Relaxed structures: V3Al on amorphous Al2O3

The learned potential PET-MAD made the oxide and the electrode by melting and quenching. DFT then relaxed the atoms toward forces of 0.1 eV/Å.

A periodic stack of oxide and electrode (Al79O87V63), relaxed in r2SCAN:
229
Lattice="10.5 0 0 0 10.5 0 0 0 28.0395" pbc="T T T"
Al 2.476 6.199 0.006
O 0.827 6.724 0.285
O 8.86 2.392 0.352
Al 1.568 3.042 0.39
O 8.823 8.356 0.53
Al 8.315 10.123 0.533
O 3.238 2.386 0.618
O 6.359 6.698 0.596
O 9.048 5.855 0.655
Al 4.656 1.311 0.755
O 0.242 4 1.149
O 0.875 1.324 1.247
Al 5.052 5.732 1.323
Al 7.469 7.689 1.501
O 2.454 9.263 1.489
O 3.43 6.344 1.582
O 6.828 9.289 1.592
Al 10.451 5.638 1.779
O 8.488 0.51 2.096
Al 8.994 2.213 2.122
O 5.631 1.186 2.219
O 7.71 3.323 2.685
O 5.726 4.998 2.724
Al 0.832 0.994 2.942
Al 6.78 10.411 2.937
O 1.039 6.337 2.975
O 7.383 6.995 3.134
Al 2.138 9.393 3.137
Al 2.752 6.5 3.208
Al 6.314 2.416 3.324
Al 7.573 5.077 3.288
O 9.355 5.391 3.34
O 0.351 9.809 3.414
O 10.269 2.278 3.478
O 2.447 0.616 3.629
O 3.217 5.056 4.058
O 2.729 8.056 4.076
O 7.155 1.141 4.247
O 5.911 9.3 4.207
O 5.051 2.997 4.318
Al 5.027 4.8 4.444
Al 0.033 6.13 4.458
Al 6.499 7.633 4.526
O 6.978 4.722 4.922
O 5.159 6.564 4.956
Al 0.053 3.021 5.13
Al 10.448 9.391 5.108
O 0.689 4.72 5.327
O 0.257 7.659 5.312
Al 2.444 0.873 5.431
O 1.592 2.359 5.62
Al 2.498 4.738 5.691
O 1.555 9.855 5.821
Al 5.166 9.926 5.785
O 4.172 0.923 5.854
Al 7.774 1.229 5.923
O 8.98 2.712 5.871
Al 2.24 8.16 5.942
O 9.08 10.155 5.907
O 7.394 7.751 6.033
Al 4.901 2.582 6.068
Al 7.716 3.943 6.349
O 4.055 4.118 6.283
O 2.709 6.442 6.331
O 4.075 8.639 6.35
O 6.596 2.553 6.58
Al 4.433 6.89 6.555
O 6.647 10.377 6.615
Al 7.934 9.227 6.993
O 8.188 5.213 7.393
Al 7.328 6.682 7.571
O 5.568 6.432 7.786
O 8.028 8.121 8.365
V 0.069 10.019 8.678
Al 1.565 1.973 8.809
Al 1.524 7.862 9.054
Al 7.778 0.983 9.268
Al 4.159 1.214 9.393
V 4.856 6.018 9.594
V 2.054 10.227 9.977
V 8.191 9.061 10.102
V 9.801 6.001 10.156
Al 2.36 5.851 10.334
V 3.944 3.827 10.446
V 4.04 8.207 10.421
V 10.237 1.002 10.465
Al 8.489 3.236 10.53
V 0.573 3.865 10.679
V 10.493 8.799 10.908
V 5.891 2.253 11.001
V 5.988 10.094 10.957
V 6.384 4.895 11.186
V 6.079 7.469 11.225
V 2.28 2.101 11.27
V 8.479 7.278 11.724
V 3.785 0.163 11.832
V 7.863 0.949 11.821
V 2.338 8.371 11.922
V 0.588 6.437 12.117
V 4.083 5.984 12.304
V 1.238 0.119 12.467
V 9.329 4.862 12.472
V 10.263 2.265 12.638
V 1.745 4.29 12.684
V 9.314 9.983 12.774
V 4.633 3.568 12.898
Al 7.28 3.275 13.094
V 4.704 8.54 13.221
V 5.531 0.965 13.347
V 6.504 6.038 13.345
V 7.047 9.112 13.253
V 2.478 2.047 13.754
V 0.379 8.496 13.788
V 8.862 7.146 13.934
Al 2.543 7.171 14.187
V 8.075 0.909 14.445
V 2.911 10.005 14.365
Al 0.348 5.533 14.65
V 9.477 3.16 14.711
Al 3.174 4.677 14.813
V 0.379 0.608 14.857
V 4.937 6.633 15.056
V 4.036 2.099 15.334
Al 8.021 5.145 15.4
V 6.739 2.311 15.494
V 8.932 9.411 15.549
V 5.607 10.143 15.533
V 7.029 7.713 15.623
V 1.144 3.175 15.653
V 5.573 4.377 15.992
V 3.715 8.508 16.232
Al 1.191 8.935 16.231
V 9.657 7.206 16.33
V 9.501 1.695 16.58
V 2.295 0.892 16.75
V 1.754 6.402 16.738
V 3.023 3.679 17.249
V 10.156 4.71 17.231
V 7.333 0.25 17.309
V 5.199 2.004 17.265
V 5.647 8.233 17.538
V 7.702 3.412 17.576
V 6.956 5.913 17.602
Al 4.197 6.081 17.583
V 10.077 10.168 17.695
Al 8.131 8.348 18.063
Al 4.345 10.275 18.234
Al 0.786 2.546 18.404
V 2.52 8.129 18.365
V 0.172 7.973 18.717
V 3.338 2.093 18.793
Al 5.345 4.091 18.93
Al 1.782 5.15 18.972
Al 8.92 1.526 19.125
V 9.03 4.194 19.305
Al 1.67 10.479 19.263
Al 6.294 1.555 19.376
Al 7.286 6.367 19.98
O 2.426 5.811 20.562
O 10.095 7.738 20.681
O 8.358 5.28 20.943
O 5.046 4.194 20.989
O 6.203 1.594 21.145
Al 1.114 6.934 21.233
O 7.116 7.681 21.214
Al 3.782 5.29 21.575
Al 8.778 8.315 21.744
O 8.305 9.92 22.15
Al 5.725 3.014 22.186
O 0.433 5.433 22.18
Al 6.937 0.425 22.296
O 4.396 6.862 22.32
Al 5.784 8.038 22.332
Al 9.197 5.407 22.479
O 1.857 7.873 22.481
O 5.443 9.813 22.683
O 2.997 4.481 22.995
O 4.475 2.071 23.201
O 9.237 7.196 23.17
O 7.035 1.873 23.377
O 8.965 4.117 23.595
O 5.895 4.159 23.645
Al 1.359 4.923 23.576
Al 2.982 7.254 23.631
Al 4.317 0.265 23.757
O 6.523 7.36 23.774
Al 3.017 2.801 24.093
O 2.641 0.822 24.221
Al 8.282 2.728 24.336
Al 5.787 5.786 24.294
O 1.337 3.364 24.414
O 1.379 6.458 24.548
Al 10.413 7.546 24.5
O 3.348 8.818 24.674
Al 5.641 2.452 24.787
O 4.174 6.388 24.833
O 0.299 9.343 24.787
O 9.576 1.604 24.987
Al 1.957 9.941 25.072
O 5.304 0.649 25.185
O 7.904 9.534 25.208
Al 7.415 7.835 25.297
O 4.07 3.126 25.539
Al 9.379 10.355 25.499
O 7.145 2.731 25.7
Al 0.197 2.89 25.658
O 6.806 6.089 25.759
O 9.301 7.335 25.934
Al 4.315 7.773 25.859
O 5.851 8.49 26.221
O 9.879 4.191 26.382
Al 5.942 10.233 26.549
O 1.104 2.116 26.928
O 1.957 10.042 26.869
Al 4.009 3.495 27.314
Al 6.532 5.489 27.329
O 3.301 7.631 27.274
O 9.734 10.38 27.279
O 7.193 0.519 27.491
Al 7.235 2.399 27.463
O 2.423 4.481 27.611
Al 9.743 7.154 27.644
Al 0.758 0.579 27.708
O 5.474 2.428 27.733
O 4.866 5.015 27.739
O 7.438 4.168 27.823
O 4.551 10.292 27.828
Al 9.217 4.135 27.966
Al 3.118 9.272 27.99

A periodic stack of oxide and electrode (Al79O87V63), relaxed in r2SCAN:
229
Lattice="10.5 0 0 0 10.5 0 0 0 27.7386" pbc="T T T"
O 2.415 1.563 0.198
O 7.11 2.269 0.179
O 6.816 7.312 0.451
O 2.217 9.599 0.514
Al 2.153 7.744 0.619
Al 8.276 1.014 0.672
Al 0.321 9.773 0.781
O 4.082 7.813 0.902
O 0.285 2.954 1.129
O 5.09 3.419 1.052
Al 6.926 3.934 1.076
Al 1.396 4.43 1.21
O 2.245 6.117 1.388
O 0.487 8.066 1.469
Al 2.463 0.562 1.617
O 10.363 5.165 1.936
O 0.86 0.281 2.248
O 8.68 0.442 2.216
O 6.59 5.336 2.242
Al 7.133 6.996 2.213
O 7.965 3.387 2.38
Al 9.7 3.562 2.387
Al 4.119 3.128 2.503
O 2.593 4.027 2.634
Al 10.409 6.815 2.556
Al 4.435 8.015 2.617
O 3.686 1.358 2.743
O 8.706 7.111 3.011
O 6.141 8.266 2.984
Al 2.593 5.757 3.078
Al 9.994 0.706 3.319
O 3.65 9.294 3.543
O 4.068 6.545 3.556
O 10.067 2.479 3.753
Al 7.022 4.295 3.84
O 1.194 6.558 3.769
O 5.083 3.527 3.928
Al 4.239 0.403 4.143
O 8.846 4.853 4.469
O 5.974 0.234 4.691
Al 6.328 8.973 4.666
O 9.972 10.182 4.669
O 6.67 5.917 4.786
Al 8.389 6.608 4.823
O 7.449 2.861 5
Al 9.197 3.24 5.116
Al 5.001 6.358 5.156
O 7.783 8.368 5.294
Al 3.321 8.815 5.435
O 4.988 8.12 5.519
Al 4.233 3.524 5.571
Al 0.99 6.583 5.564
O 9.871 7.275 5.649
O 3.404 0.068 5.678
Al 9.395 9.009 5.747
Al 6.608 1.597 5.879
O 2.688 2.669 5.942
O 0.912 4.917 5.907
O 4.178 5.155 6.013
O 2.168 7.755 6.001
O 5.021 2.147 6.376
O 10.103 2.511 6.458
Al 1.208 3.396 6.554
Al 3.412 1.293 7.038
O 7.685 1.396 7.249
O 9.451 9.846 7.282
Al 9.469 1.119 7.56
O 1.34 3.365 8.294
Al 7.48 1.938 9.105
V 9.155 9.27 9.089
V 1.501 1.5 9.239
V 10.065 3.173 9.219
Al 5.161 0.6 9.319
Al 2.839 9.805 9.486
Al 2.447 4.035 9.636
Al 5 8.276 9.673
V 5.161 3.394 9.771
Al 9.86 6.913 9.784
Al 7.307 7.212 9.933
V 2.13 6.769 10.059
V 0.589 9.202 10.484
V 9.59 0.636 10.615
V 7.164 4.41 10.593
V 7.19 10.033 10.685
V 5.025 5.845 10.781
V 3.382 1.856 10.87
V 10.444 4.727 10.945
V 0.885 2.397 11.267
V 8.741 2.712 11.361
V 2.932 7.966 11.43
V 6.217 1.795 11.475
V 4.628 9.964 11.584
V 8.698 8.642 11.739
V 2.239 5.059 11.978
V 2.07 0.119 12.081
V 4.508 3.637 12.082
V 8.351 5.997 12.122
Al 0.361 7.06 12.311
V 6.133 7.803 12.26
V 10.493 4.457 13.089
V 4.347 1.147 13.243
Al 3.976 6.372 13.177
V 6.626 10.088 13.194
V 8.402 0.832 13.335
Al 6.167 5.202 13.262
V 0.229 9.695 13.276
Al 2.307 2.701 13.4
V 8.169 3.632 13.448
V 10.396 1.759 13.537
V 4.242 9.073 13.805
V 8.991 8.354 14.113
V 6.276 2.28 14.221
V 2.08 7.846 14.183
V 4.259 3.895 14.626
V 2.101 0.145 14.695
V 2.139 5.064 14.754
V 8.093 5.996 14.766
Al 6.459 8.165 15.029
Al 9.938 3.825 15.435
Al 0.056 6.511 15.371
V 4.646 6.421 15.606
V 5.663 0.261 15.687
V 10.121 0.707 15.799
V 3.79 1.62 15.785
V 6.572 4.422 15.829
V 7.891 10.357 15.775
V 1.688 2.632 15.978
V 7.988 2.325 16.084
V 0.858 8.93 16.142
V 3.708 8.925 16.224
V 8.734 8.096 16.531
V 2.305 6.846 16.651
V 3.685 4.561 16.954
V 5.508 2.678 17.173
V 8.922 5.47 17.234
V 1.788 0.398 17.261
V 0.946 4.676 17.32
V 6.413 6.161 17.416
Al 6.358 8.939 17.529
V 9.948 2.492 17.77
Al 4.37 0.235 17.969
V 7.575 0.941 18.101
V 2.718 2.697 18.098
V 0.26 7.193 18.063
Al 9.875 9.923 18.083
V 4.348 7.318 18.204
Al 7.561 3.645 18.455
V 2.294 8.651 18.714
Al 8.253 7.42 18.926
Al 2.36 5.85 19.082
Al 4.97 4.668 19.16
V 10.084 4.543 19.255
Al 3.377 0.358 20.38
O 7.553 0.575 20.512
O 4.707 1.642 20.626
O 7.921 8.123 20.573
O 2.163 9.551 20.581
Al 8.946 2.019 20.756
O 10.22 3.387 20.895
O 4.837 4.247 20.974
O 10.027 0.603 21.097
O 2.324 1.781 21.099
Al 8.709 9.727 21.109
Al 5.96 0.652 21.302
O 4.78 9.791 21.287
Al 3.797 2.86 21.493
Al 0.792 9.969 21.548
Al 1.172 2.965 21.735
Al 7.448 6.886 21.696
O 5.628 6.97 21.772
O 10.133 8.693 21.897
O 2.45 4.163 22.069
O 7.338 5.097 22.055
Al 5.558 5.254 22.146
Al 4.713 8.389 22.295
O 8.445 2.4 22.62
O 8.191 9.916 22.839
O 6.186 1.258 22.916
Al 8.271 4.071 23.179
O 4.081 2.72 23.308
O 8.065 7.285 23.272
O 1.254 10.318 23.283
O 3.293 8.34 23.384
O 0.786 2.601 23.457
Al 9.3 8.58 23.498
Al 3.294 4.26 23.609
Al 7.832 0.944 23.689
O 4.83 5.185 23.776
O 5.665 8.742 23.777
O 9.66 4.739 24.067
Al 1.8 8.864 24.134
Al 0.565 1.081 24.309
Al 5.219 1.764 24.35
O 0.307 7.986 24.435
Al 6.995 7.924 24.541
Al 0.576 3.904 24.623
O 9.413 0.675 24.784
O 7.354 4.175 24.751
O 2.144 4.763 24.836
Al 4.247 9.218 24.8
O 4.136 0.498 24.945
O 6.723 0.952 25.217
O 8.355 8.788 25.22
Al 5.729 4.875 25.359
O 2.622 9.285 25.645
O 6.602 6.574 25.658
O 1.489 1.353 25.76
O 5.125 3.178 25.795
Al 8.823 4.462 25.826
O 10.221 3.37 26.107
Al 0.12 7.474 26.127
Al 9.084 10.121 26.243
O 5.323 8.812 26.26
O 9.374 6.233 26.362
Al 2.944 0.469 26.475
Al 2.65 5.407 26.481
O 4.396 5.854 26.53
Al 6.135 10.403 26.531
O 1.707 6.924 26.748
Al 7.769 6.471 27.005
O 10.264 8.971 26.959
Al 0.803 2.286 27.267
O 1.98 4.08 27.349
O 7.623 4.742 27.331
Al 5.17 7.349 27.282
O 4.791 0.734 27.362
Al 5.381 2.384 27.376
O 7.655 10.195 27.373
O 9.942 0.811 27.572

A periodic stack of oxide and electrode (Al79O87V63), relaxed in r2SCAN:
229
Lattice="10.5 0 0 0 10.5 0 0 0 27.9895" pbc="T T T"
O 8.338 8.589 0.148
O 0.575 0.852 0.323
O 5.985 0.221 0.381
O 8.22 2.008 0.481
O 5.738 7.578 0.486
Al 6.458 6.007 0.659
Al 6.628 9.06 0.674
Al 9.419 7.336 0.781
Al 9.744 1.574 1.202
Al 3.387 6.175 1.307
Al 2.061 1.593 1.366
O 4.938 5.167 1.381
Al 1.917 8.906 1.496
O 8.045 6.45 1.58
Al 7.043 1.078 1.748
O 0.417 7.812 1.752
O 3.086 2.889 2.132
O 5.954 2.348 2.194
O 3.171 7.801 2.241
O 2.19 0.002 2.316
O 0.529 2.261 2.367
Al 4.784 3.572 2.376
O 2.126 5.37 2.367
O 6.928 9.744 2.355
O 8.796 1.04 2.649
Al 0.982 6.567 2.989
Al 8.215 6.055 3.247
O 9.982 5.697 3.405
Al 2.398 3.783 3.542
Al 10.059 1.57 3.734
O 7.359 4.671 3.798
O 4.111 4.333 3.891
Al 6.869 9.032 3.942
Al 2.194 0.38 4.07
O 8.045 7.615 4.107
Al 3.529 7.984 4.096
O 5.392 8.081 4.247
O 1.624 7.519 4.33
O 2.548 2.046 4.546
O 0.45 0.277 4.598
Al 10.123 4.595 4.806
O 3.252 9.671 4.776
O 9.753 2.854 4.859
O 1.37 4.529 4.892
O 7.08 10.271 5.282
O 5.278 2.287 5.458
Al 7.277 4.463 5.524
Al 4.273 5.035 5.476
O 3.765 6.755 5.505
O 8.851 5.473 5.798
Al 8.572 7.257 5.797
Al 3.642 2.26 5.959
O 5.898 5.484 6.003
Al 5.446 7.346 5.958
Al 1.116 7.62 6.032
O 9.93 8.326 5.98
Al 6.626 1.456 6.065
Al 0.025 10.024 6.206
O 7.718 2.893 6.334
O 3.318 3.946 6.5
O 7.11 7.812 6.541
Al 9.457 2.478 6.644
O 1.585 9.223 6.645
Al 3.304 9.739 6.657
O 4.931 8.972 6.812
Al 1.659 4.534 6.885
O 9.593 0.762 7.02
O 1.168 6.233 7.043
Al 6.706 9.488 6.97
O 3.261 0.961 7.083
O 0.204 3.544 7.242
O 6.461 0.622 7.588
V 5.049 10.211 8.831
V 1.031 6.117 9.143
V 3.202 0.667 9.155
V 8.917 0.917 9.285
V 0.464 3.786 9.306
Al 9.322 7.662 9.398
Al 2.642 8.489 9.432
Al 4.772 6.966 9.646
Al 3.081 4.472 9.657
Al 6.896 8.597 9.89
Al 0.827 10.415 9.957
V 7.202 5.821 10.258
V 4.677 2.415 10.448
Al 7.716 3.257 10.644
Al 6.679 0.775 10.736
V 2.19 2.149 10.802
V 9.474 5.364 10.815
V 9.072 9.918 10.933
V 10.17 2.082 11.105
V 4.615 9.466 11.058
V 5.214 4.851 11.194
V 0.634 7.785 11.282
V 1.155 4.593 11.415
V 2.932 6.778 11.567
V 8.264 7.388 11.814
V 2.539 9.531 11.758
V 5.725 7.114 12.219
Al 6.936 9.432 12.53
V 0.904 0.259 12.647
Al 3.857 1.083 12.572
V 3.576 3.806 12.567
V 8.373 1.247 12.668
Al 6.03 2.773 12.774
V 7.212 5.204 12.914
Al 9.602 3.757 13.124
V 9.855 6.429 13.292
V 1.706 2.577 13.395
V 1.529 5.441 13.446
Al 9.492 9.17 13.459
V 4.365 8.853 13.591
Al 1.677 8.099 13.769
V 3.802 6.329 13.947
V 6.111 0.568 14.233
V 7.43 7.681 14.304
V 10.185 1.313 14.355
V 2.65 0.026 14.709
V 7.776 2.65 14.788
V 4.306 2.06 14.963
V 5.695 4.228 15.036
Al 2.868 4.177 15.217
V 8.389 5.358 15.262
V 5.58 6.764 15.404
V 0.068 3.857 15.609
V 0.466 9.576 15.63
V 7.952 10.133 15.567
V 1.285 6.294 15.726
V 9.526 7.569 15.656
V 5.511 9.302 15.85
V 1.78 1.983 16.07
V 3.136 8.379 16.108
V 9.529 1.345 16.511
V 6.468 1.622 16.749
V 3.904 5.881 16.895
V 4.004 0.477 17.043
V 4.351 3.201 17.141
V 8.235 3.482 17.093
V 7.252 7.385 17.054
V 6.205 5.021 17.401
Al 9.828 5.673 17.537
V 1.236 7.76 17.523
V 1.368 10.469 17.574
V 1.968 4.656 17.683
Al 9.358 9.284 17.678
V 4.831 8.044 17.911
Al 0.115 2.916 18.182
Al 6.708 9.847 18.165
V 8.432 1.275 18.53
Al 2.571 2.08 18.662
V 2.801 9.625 18.84
V 5.125 1.487 19.093
V 6.441 3.224 19.143
V 4.048 4.24 19.312
Al 2.903 6.7 19.283
V 5.626 6.036 19.363
O 9.426 0.91 20.576
Al 8.335 9.914 20.614
O 10.068 9.075 20.792
Al 8.117 2.121 21.032
O 2.358 9.988 21.017
O 6.573 6.094 21.111
O 2.813 6.762 21.169
Al 0.44 0.06 21.316
O 6.814 3.478 21.259
O 4.684 1.299 21.354
O 1.18 1.793 21.446
O 3.679 4.051 21.38
Al 2.866 1.203 21.485
O 9.382 6.059 21.548
Al 3.244 8.481 21.518
O 5.057 8.894 21.55
O 7.29 0.585 21.686
Al 5.128 3.073 21.681
Al 7.959 4.936 21.72
O 7.858 8.491 21.75
O 9.155 3.411 21.774
Al 9.517 7.773 21.784
Al 6.328 7.652 21.87
Al 5.702 0.009 22.08
Al 2.678 5.284 22.168
Al 0.318 3.121 22.251
O 1.015 4.755 22.573
O 0.571 10.171 23.087
Al 10.048 5.757 23.34
O 10.459 7.528 23.308
O 2.888 8.248 23.263
O 2.878 1.273 23.351
O 5.173 2.952 23.468
O 8.098 5.408 23.504
O 5.848 7.359 23.575
O 3.577 5.549 23.727
O 5.331 0.052 23.765
O 0.268 2.496 23.905
Al 4.096 7.228 24.134
Al 1.224 8.614 24.086
Al 1.303 0.904 24.185
Al 4.341 1.539 24.369
Al 6.944 6.275 24.547
Al 4.594 4.257 24.561
O 10.327 5.223 25.092
O 1.783 9.906 25.235
O 5.718 5.321 25.268
Al 5.352 9.658 25.321
O 3.621 3.015 25.359
Al 0.065 3.338 25.48
O 1.634 7.282 25.495
O 4.24 8.222 25.629
O 8.14 6.928 25.721
O 4.492 0.574 25.941
O 1.106 1.653 25.951
O 6.88 9.352 25.97
O 9.914 9.512 26.208
O 8.985 3.539 26.299
Al 8.41 8.685 26.319
Al 8.883 5.415 26.442
Al 1.137 5.889 26.532
Al 2.45 2.671 26.577
O 1.395 4.089 26.632
Al 2.768 8.044 26.63
Al 0.848 10.363 26.744
O 5.947 2.676 27.003
Al 7.533 3.185 27.316
Al 4.97 1.347 27.447
O 10.111 6.237 27.523
O 7.451 4.974 27.585
O 2.649 6.521 27.684
O 2.047 9.217 27.759
O 3.187 1.758 27.898

A periodic stack of oxide and electrode (Al79O87V63), relaxed in r2SCAN:
229
Lattice="10.5 0 0 0 10.5 0 0 0 27.3686" pbc="T T T"
Al 7.844 7.145 0.239
O 8.256 0.588 0.318
O 6.045 6.592 0.269
O 5.417 3.258 0.482
Al 5.147 5.094 0.609
O 6.916 8.865 0.904
O 3.391 5.299 1.044
O 4.662 0.67 1.086
O 3.771 8.532 1.082
Al 0.934 2.118 1.303
Al 6.989 3.282 1.296
O 0.734 6.306 1.348
Al 2.067 7.616 1.266
Al 5.432 7.94 1.324
Al 2.972 10.199 1.288
O 1.678 3.538 1.907
O 8.593 7.266 1.874
O 1.415 9.217 1.89
Al 8.549 0.889 1.99
O 2.259 1.15 2.029
O 6.518 4.758 2.106
O 7.069 1.841 2.336
O 9.997 1.852 2.35
Al 2.144 5.177 2.51
Al 5.559 0.909 2.606
O 8.934 9.828 2.601
Al 7.594 8.599 2.705
Al 9.915 6.388 2.822
O 2.722 6.937 2.884
O 6.067 7.33 2.897
O 6.117 9.835 3.105
Al 2.788 2.554 3.155
Al 0.108 9.419 3.171
Al 6.785 5.809 3.538
O 3.36 4.229 3.572
O 4.419 1.755 3.664
O 0.644 5.267 3.659
O 10.25 7.853 3.814
Al 10.334 1.852 4.113
O 8.48 6.019 4.131
O 1.537 2.257 4.413
O 10.499 0.101 4.507
Al 3.091 7.444 4.497
O 7.661 8.466 4.729
O 8.812 2.22 4.841
Al 6.071 9.276 4.8
O 5.775 5.198 4.949
Al 4.022 4.658 5.159
Al 9.154 7.47 5.199
O 1.934 8.585 5.192
O 4.437 8.575 5.18
O 6.102 0.435 5.434
Al 1.032 5.253 5.373
Al 4.739 1.687 5.48
O 2.787 5.941 5.459
Al 7.479 1.596 5.787
O 3.333 0.715 6.023
O 3.627 3.133 6.039
O 6.154 2.758 6.096
O 0.104 6.546 6.126
Al 3.162 9.509 6.136
Al 10.006 0.043 6.244
Al 1.995 2.207 6.184
O 0.763 3.771 6.311
Al 6.512 4.519 6.532
O 9.927 8.824 6.61
Al 0.996 8.006 6.661
O 8.437 0.596 6.836
O 0.814 1.039 6.904
O 8.217 4.412 6.959
Al 9.778 3.636 7.39
O 2.376 8.789 7.574
V 4.801 3.222 8.097
V 8.396 0.641 8.767
V 0.599 1.003 8.891
V 5.024 5.141 8.94
V 7.609 4.481 9.078
Al 6.742 8.926 9.19
V 9.469 9.339 9.207
Al 2.525 4.16 9.319
Al 2.708 9.387 9.295
Al 10.129 5.348 9.442
Al 4.967 0.824 9.474
V 7.205 2.42 9.803
V 10.116 2.845 9.796
V 7.97 6.743 10.183
V 2.527 1.683 10.261
V 5.266 7.139 10.328
V 2.877 6.798 10.448
V 4.943 3.242 10.634
Al 0.348 7.385 10.636
V 0.852 9.935 10.988
Al 6.933 0.023 11.164
V 4.525 9.351 11.216
V 9.313 0.894 11.252
V 3.905 5.139 11.447
V 1.104 4.819 11.507
V 9.092 3.938 11.607
V 6.616 5.019 11.655
Al 9.116 8.769 11.764
V 0.583 1.975 12.114
V 6.747 7.88 12.138
V 5.013 1.487 12.269
V 7.305 2.408 12.264
V 8.903 6.131 12.48
Al 2.423 8.33 12.455
Al 2.659 0.46 12.556
Al 2.814 3.116 12.682
V 4.731 7.054 12.975
V 0.358 7.181 13.428
V 2.611 5.751 13.468
V 5.891 9.963 13.529
V 8.279 10.494 13.505
V 5.105 4.064 13.583
V 0.421 4.298 13.629
V 0.341 9.961 13.574
V 9.388 2.037 14.236
V 7.944 4.04 14.157
V 8.408 8.069 14.176
V 3.856 9.486 14.337
V 6.637 5.963 14.537
V 1.359 1.752 14.604
Al 6.571 1.788 14.622
V 3.924 1.671 14.672
V 9.321 5.979 15.118
V 2.244 8.094 15.136
V 2.678 3.829 15.373
V 5.795 8.168 15.367
V 4.138 5.995 15.521
V 1.373 6.009 15.714
V 7.679 10.007 15.837
V 10.226 3.92 15.911
V 10.242 10.463 15.907
V 5.391 3.647 16.021
V 10.258 8.108 15.964
V 2.307 10.422 16.236
V 5.134 0.254 16.281
V 8.171 1.866 16.625
Al 7.792 4.671 16.772
Al 7.822 7.435 16.846
V 0.31 2.061 16.925
V 3.072 2.098 17.047
V 4.08 8.405 17.107
V 5.531 6.261 17.403
Al 1.53 4.183 17.85
V 4.126 4.188 17.842
V 10.229 6.301 17.811
V 6.288 9.569 17.797
V 1.252 8.673 17.879
Al 9.122 9.411 18.04
Al 5.696 1.985 18.12
Al 2.729 6.467 18.054
V 0.831 0.451 18.355
Al 3.662 10.475 18.614
Al 6.53 4.414 19.027
Al 5.975 7.575 19.471
O 9.673 6.01 19.729
Al 10.288 7.687 20.146
O 0.467 0.67 20.322
O 3.317 0.265 20.458
O 7.606 4.032 20.548
Al 1.672 9.926 20.694
Al 9.251 4.706 20.829
O 1.378 8.178 20.92
O 8.053 1.326 21.022
O 10.346 3.266 21.131
Al 9.745 1.538 21.184
O 9.137 8.421 21.213
Al 3.826 1.727 21.3
O 5.24 2.824 21.342
O 6.224 7.718 21.277
Al 6.973 2.57 21.44
O 2.868 3.182 21.679
O 1.027 5.734 21.718
Al 1.334 3.989 21.858
Al 2.251 7.058 22.05
O 3.652 5.832 22.1
Al 7.709 8.378 22.096
Al 4.426 4.232 22.198
O 3.729 8.248 22.242
O 9.12 5.216 22.549
Al 5.03 6.965 22.465
O 1.792 10.292 22.529
O 6.003 5.273 22.588
O 4.269 0.878 22.908
O 9.695 0.914 22.943
Al 3.44 9.794 22.965
O 6.861 2.039 23.276
Al 7.604 5.561 23.323
O 7.185 9.603 23.313
Al 0.191 5.811 23.455
O 7.794 7.269 23.489
Al 7.995 0.668 23.585
O 1.065 4.204 23.591
Al 0.679 0.435 23.705
O 1.389 7.252 23.724
O 4.618 3.673 23.93
Al 5.198 1.999 23.977
O 5.373 7.015 24.305
O 1.363 1.784 24.693
Al 6.806 8.199 24.69
O 3.289 9.242 24.66
Al 5.356 5.182 24.752
O 7.167 4.91 24.96
Al 0.708 3.435 25.075
O 9.965 5.749 25.088
Al 1.708 8.344 25.099
O 0.762 9.885 25.148
O 8.187 0.59 25.347
O 9.508 3.107 25.353
O 4.864 1.285 25.6
O 5.892 9.385 25.825
Al 4.302 10.062 25.828
Al 8.636 4.581 25.964
Al 1.475 0.781 26.145
O 8.02 8.18 26.1
O 4.403 4.974 26.215
O 1.248 4.572 26.411
Al 8.922 1.798 26.495
O 1.507 7.497 26.666
Al 7.476 9.816 26.699
Al 0.264 6.096 26.805
O 2.835 10.428 26.868
O 2.845 2.593 26.957
Al 2.882 4.355 26.972
O 0.235 1.517 27.159
Al 4.433 1.959 27.213
O 8.117 3.244 27.325
O 8.976 5.78 27.251
